Relaxed structures: Na2PdNiO4

The amount of Cu in Na2PdNiO4 was varied, by putting it in place of one Pd atom in cells of 48 and 32 atoms. In each cell the atoms and the lattice relaxed.

Na2PdNiO4 (P2/m), spin-polarized, relaxed in PBEsol:
{"group": "P2/m", "cell": {"a": 5.33, "b": 3.056, "c": 5.473, "beta": 109.08}, "sites": [["Na", "1a", 0, 0, 0], ["Na", "1e", 0.5, 0.5, 0], ["Ni", "1f", 0, 0.5, 0.5], ["O", "2m", 0.233, 0, 0.6939], ["O", "2n", 0.2707, 0.5, 0.2987], ["Pd", "1g", 0.5, 0, 0.5]]}

Na2PdNiO4 (P2/m), spin-polarized, relaxed in HSE06:
{"group": "P2/m", "cell": {"a": 5.313, "b": 3.033, "c": 5.536, "beta": 108.64}, "sites": [["Na", "1a", 0, 0, 0], ["Na", "1e", 0.5, 0.5, 0], ["Ni", "1f", 0, 0.5, 0.5], ["O", "2m", 0.2438, 0, 0.7006], ["O", "2n", 0.2811, 0.5, 0.3013], ["Pd", "1g", 0.5, 0, 0.5]]}

Cu substituting for Pd in Na2PdNiO4 (P2/m), 16.7% Cu, spin-polarized, relaxed in r2SCAN:
{"group": "P-1", "cell": {"a": 8.048, "b": 8.183, "c": 8.723, "alpha": 77.19, "beta": 75.11, "gamma": 65.66}, "sites": [["Cu", "1e", 0.5, 0.5, 0], ["Na", "1a", 0, 0, 0], ["Na", "1h", 0.5, 0.5, 0.5], ["Na", "2i", 0.0838, 0.5832, 0.5832], ["Na", "2i", 0.1677, 0.1661, 0.1653], ["Na", "2i", 0.2514, 0.7478, 0.752], ["Na", "2i", 0.336, 0.3345, 0.3296], ["Na", "2i", 0.4163, 0.9134, 0.9176], ["Ni", "2i", 0.0884, 0.5817, 0.0825], ["Ni", "2i", 0.254, 0.7463, 0.247], ["Ni", "2i", 0.417, 0.9162, 0.4162], ["O", "2i", 0.0005, 0.0229, 0.7264], ["O", "2i", 0.0746, 0.6122, 0.3112], ["O", "2i", 0.0904, 0.552, 0.8565], ["O", "2i", 0.1662, 0.1437, 0.4399], ["O", "2i", 0.167, 0.1889, 0.893], ["O", "2i", 0.2408, 0.7794, 0.4772], ["O", "2i", 0.2552, 0.7193, 0.023], ["O", "2i", 0.3326, 0.3102, 0.6062], ["O", "2i", 0.3332, 0.3551, 0.0595], ["O", "2i", 0.4071, 0.9467, 0.6458], ["O", "2i", 0.426, 0.886, 0.1867], ["O", "2i", 0.4987, 0.4764, 0.773], ["Pd", "1b", 0, 0, 0.5], ["Pd", "2i", 0.1664, 0.167, 0.6672], ["Pd", "2i", 0.3339, 0.334, 0.8347]]}

Cu substituting for Pd in Na2PdNiO4 (P2/m), 16.7% Cu, spin-polarized, relaxed in PBEsol:
{"group": "P-1", "cell": {"a": 8.07, "b": 8.182, "c": 8.709, "alpha": 76.82, "beta": 75.05, "gamma": 65.58}, "sites": [["Cu", "1e", 0.5, 0.5, 0], ["Na", "1a", 0, 0, 0], ["Na", "1h", 0.5, 0.5, 0.5], ["Na", "2i", 0.0835, 0.5828, 0.5836], ["Na", "2i", 0.1655, 0.1636, 0.1659], ["Na", "2i", 0.2525, 0.7458, 0.753], ["Na", "2i", 0.3366, 0.3361, 0.3261], ["Na", "2i", 0.4186, 0.9118, 0.918], ["Ni", "2i", 0.0891, 0.5795, 0.083], ["Ni", "2i", 0.2551, 0.745, 0.2474], ["Ni", "2i", 0.4176, 0.9164, 0.4159], ["O", "2i", 0.0008, 0.0226, 0.7267], ["O", "2i", 0.0771, 0.6165, 0.3085], ["O", "2i", 0.0885, 0.5485, 0.8589], ["O", "2i", 0.1646, 0.1894, 0.8929], ["O", "2i", 0.168, 0.1413, 0.4394], ["O", "2i", 0.2428, 0.782, 0.4689], ["O", "2i", 0.2554, 0.7138, 0.0309], ["O", "2i", 0.3231, 0.35, 0.0603], ["O", "2i", 0.334, 0.3082, 0.6048], ["O", "2i", 0.4087, 0.9488, 0.6417], ["O", "2i", 0.4241, 0.8825, 0.1907], ["O", "2i", 0.4967, 0.474, 0.7685], ["Pd", "1b", 0, 0, 0.5], ["Pd", "2i", 0.1664, 0.1664, 0.6668], ["Pd", "2i", 0.3323, 0.333, 0.834]]}

Cu substituting for Pd in Na2PdNiO4 (P2/m), 16.7% Cu, spin-polarized, relaxed in HSE06:
{"group": "P-1", "cell": {"a": 8.022, "b": 8.19, "c": 8.724, "alpha": 77.8, "beta": 75.27, "gamma": 65.92}, "sites": [["Cu", "1e", 0.5, 0.5, 0], ["Na", "1a", 0, 0, 0], ["Na", "1h", 0.5, 0.5, 0.5], ["Na", "2i", 0.0843, 0.5837, 0.582], ["Na", "2i", 0.1706, 0.1637, 0.1657], ["Na", "2i", 0.2506, 0.7481, 0.7506], ["Na", "2i", 0.3377, 0.333, 0.3303], ["Na", "2i", 0.4152, 0.9132, 0.9173], ["Ni", "2i", 0.0879, 0.5824, 0.0834], ["Ni", "2i", 0.2533, 0.7463, 0.2477], ["Ni", "2i", 0.4168, 0.9158, 0.4165], ["O", "2i", 0.0024, 0.0238, 0.7236], ["O", "2i", 0.0698, 0.6116, 0.3091], ["O", "2i", 0.0903, 0.5478, 0.8615], ["O", "2i", 0.1633, 0.1439, 0.4434], ["O", "2i", 0.17, 0.1876, 0.8914], ["O", "2i", 0.2363, 0.7804, 0.4809], ["O", "2i", 0.255, 0.7148, 0.0197], ["O", "2i", 0.3298, 0.3099, 0.6103], ["O", "2i", 0.3369, 0.3537, 0.0581], ["O", "2i", 0.4023, 0.9489, 0.6482], ["O", "2i", 0.4307, 0.8833, 0.184], ["O", "2i", 0.4957, 0.4756, 0.7762], ["Pd", "1b", 0, 0, 0.5], ["Pd", "2i", 0.1669, 0.1668, 0.668], ["Pd", "2i", 0.3343, 0.3327, 0.8362]]}

Cu substituting for Pd in Na2PdNiO4 (P2/m), 25% Cu, spin-polarized, relaxed in r2SCAN:
{"group": "C2/m", "cell": {"a": 10.587, "b": 12.057, "c": 6.272, "beta": 123.83}, "sites": [["Cu", "2c", 0, 0, 0.5], ["Na", "2a", 0, 0, 0], ["Na", "2b", 0, 0.5, 0], ["Na", "4g", 0, 0.2499, 0], ["Na", "8j", 0.2483, 0.1241, 0.9959], ["Ni", "8j", 0.2469, 0.1238, 0.4992], ["O", "4i", 0.2305, 0.5, 0.6972], ["O", "4i", 0.2324, 0, 0.6961], ["O", "8j", 0.0104, 0.3752, 0.2948], ["O", "8j", 0.0108, 0.1254, 0.2952], ["O", "8j", 0.2303, 0.2505, 0.6953], ["Pd", "2d", 0, 0.5, 0.5], ["Pd", "4h", 0, 0.2487, 0.5]]}

Cu substituting for Pd in Na2PdNiO4 (P2/m), 25% Cu, spin-polarized, relaxed in PBEsol:
{"group": "C2/m", "cell": {"a": 10.601, "b": 12.081, "c": 6.253, "beta": 123.95}, "sites": [["Cu", "2c", 0, 0, 0.5], ["Na", "2a", 0, 0, 0], ["Na", "2b", 0, 0.5, 0], ["Na", "4g", 0, 0.2518, 0], ["Na", "8j", 0.2468, 0.1243, 0.9929], ["Ni", "8j", 0.2456, 0.1238, 0.4965], ["O", "4i", 0.23, 0.5, 0.6925], ["O", "4i", 0.2302, 0, 0.684], ["O", "8j", 0.0116, 0.376, 0.2952], ["O", "8j", 0.0124, 0.1301, 0.293], ["O", "8j", 0.2296, 0.2515, 0.6877], ["Pd", "2d", 0, 0.5, 0.5], ["Pd", "4h", 0, 0.2502, 0.5]]}

Cu substituting for Pd in Na2PdNiO4 (P2/m), 25% Cu, spin-polarized, relaxed in HSE06:
{"group": "C2/m", "cell": {"a": 10.577, "b": 12.016, "c": 6.297, "beta": 123.58}, "sites": [["Cu", "2c", 0, 0, 0.5], ["Na", "2a", 0, 0, 0], ["Na", "2b", 0, 0.5, 0], ["Na", "4g", 0, 0.2498, 0], ["Na", "8j", 0.2484, 0.1241, 0.9962], ["Ni", "8j", 0.2474, 0.1239, 0.4997], ["O", "4i", 0.2275, 0.5, 0.6952], ["O", "4i", 0.2299, 0, 0.6949], ["O", "8j", 0.0092, 0.3753, 0.2975], ["O", "8j", 0.0096, 0.1258, 0.2977], ["O", "8j", 0.2274, 0.2502, 0.6936], ["Pd", "2d", 0, 0.5, 0.5], ["Pd", "4h", 0, 0.2488, 0.5]]}
